Relaxed surfaces of Sc2TeGa (Cmcm)

Miller indices refer to the conventional cell with roughly a = 4.0 Å, b = 23.0 Å, c = 4.0 Å. A slab's termination, or an adsorbate's site, needn't be the most stable one. Unless it was free, the lattice is the bulk crystal's, which may come from another functional.

A (010) slab (2 Ga, 4 Sc and 2 Te atoms), relaxed in r2SCAN:
8
Lattice="3.9595 0 0 0 4.0951 0 0 0 23.454" pbc="T T F"
Te 0.99 0 7.363
Sc 2.97 2.048 8.172
Sc 0.99 0 10.375
Ga 2.97 2.048 10.888
Ga 0.99 2.048 12.566
Sc 2.97 0 13.079
Sc 0.99 2.048 15.282
Te 2.97 0 16.091

A (010) slab with O added as an adsorbate (4 Ga, 1 O, 8 Sc and 4 Te atoms), relaxed in r2SCAN with the first 10 atoms held:
17
Lattice="3.9595 4.0951 0 -3.9595 4.0951 0 0 0 23.454" pbc="T T F"
Te -2.97 4.095 6.113
Te 0.99 4.095 6.113
Sc -0.99 2.048 6.922
Sc -0.99 6.143 6.922
Sc -2.97 4.095 9.125
Sc 0.99 4.095 9.125
Ga -0.99 2.048 9.638
Ga -0.99 6.143 9.638
Ga 0.99 2.048 11.316
Ga 0.99 6.143 11.316
Sc -0.99 4.095 11.807
Sc 2.969 4.096 11.806
Sc 0.991 6.15 14.139
Te -0.982 4.099 14.708
Te 2.982 4.112 14.707
Sc 1.017 2.064 15.665
O 1.136 2.116 17.323

A (010) slab (4 Ga, 8 Sc and 4 Te atoms), relaxed in r2SCAN with the first 10 atoms held:
16
Lattice="3.9595 4.0951 0 -3.9595 4.0951 0 0 0 23.454" pbc="T T F"
Te -2.97 4.095 6.113
Te 0.99 4.095 6.113
Sc -0.99 2.048 6.922
Sc -0.99 6.143 6.922
Sc -2.97 4.095 9.125
Sc 0.99 4.095 9.125
Ga -0.99 2.048 9.638
Ga -0.99 6.143 9.638
Ga 0.99 2.048 11.316
Ga 0.99 6.143 11.316
Sc -0.99 4.094 11.819
Sc 2.97 4.096 11.819
Sc 0.984 2.048 14.022
Sc 0.996 6.143 14.022
Te -0.99 4.1 14.827
Te 2.97 4.09 14.827
